Relaxed surfaces of Ba2CdO3 (Imm2)

Miller indices refer to the conventional cell with roughly a = 4.4 Å, b = 13.8 Å, c = 3.7 Å. A slab's termination, or an adsorbate's site, needn't be the most stable one. Unless it was free, the lattice is the bulk crystal's, which may come from another functional.

A (010) slab (8 Ba, 4 Cd and 12 O atoms), relaxed in r2SCAN+rVV10:
24
Lattice="3.7451 0 0 0 8.731 0 0 0 27.0536" pbc="T T F"
Ba 1.455 2.184 7.844
O 3.166 0.159 7.993
O 3.18 4.197 7.991
Ba 2.029 6.54 8.033
O 0.33 6.545 9.9
Cd 3.692 0.061 10.077
Cd 3.665 4.295 10.087
O 0.667 2.179 10.201
Ba 1.842 6.576 12.117
Ba 2.111 2.148 12.231
O 3.463 4.443 12.248
O 3.552 8.644 12.261
O 1.591 2.094 14.791
Ba 0.239 4.39 14.808
O 1.68 6.624 14.778
Ba 3.715 8.693 14.923
O 2.54 4.358 16.838
Cd 1.793 2.243 16.952
Cd 1.819 6.476 16.963
O 2.203 8.723 17.139
O 1.308 2.341 19.048
O 1.293 6.378 19.046
Ba 0.156 8.729 19.007
Ba 3.328 4.353 19.195

A (010) slab (12 Ba, 6 Cd and 18 O atoms), relaxed in r2SCAN+rVV10 with the first 12 atoms held:
36
Lattice="3.7451 0 0 0 8.731 0 0 0 33.9336" pbc="T T F"
O 1.566 2.183 14.78
O 1.566 6.548 14.78
Ba 0.007 0 14.881
Ba 0.007 4.366 14.881
O 2.158 0 16.967
Cd 1.815 2.183 16.967
O 2.158 4.366 16.967
Cd 1.815 6.548 16.967
Ba 0.007 0 19.053
Ba 0.007 4.366 19.053
O 1.566 2.183 19.154
O 1.566 6.548 19.154
Ba 1.41 2.182 7.848
O 3.128 0.162 7.998
O 3.128 4.203 7.999
Ba 1.985 6.548 8.037
O 0.292 6.548 9.906
Cd 3.636 0.059 10.089
Cd 3.636 4.306 10.089
O 0.606 2.182 10.201
Ba 1.785 6.548 12.14
Ba 2.061 2.183 12.219
O 3.477 4.446 12.266
O 3.476 8.651 12.266
O 3.476 0.08 21.668
O 3.477 4.285 21.668
Ba 2.061 6.548 21.714
Ba 1.785 2.183 21.794
O 0.606 6.549 23.732
Cd 3.636 4.425 23.845
Cd 3.636 8.672 23.845
O 0.292 2.183 24.027
Ba 1.985 2.183 25.896
O 3.128 4.528 25.935
O 3.128 8.569 25.936
Ba 1.41 6.549 26.085
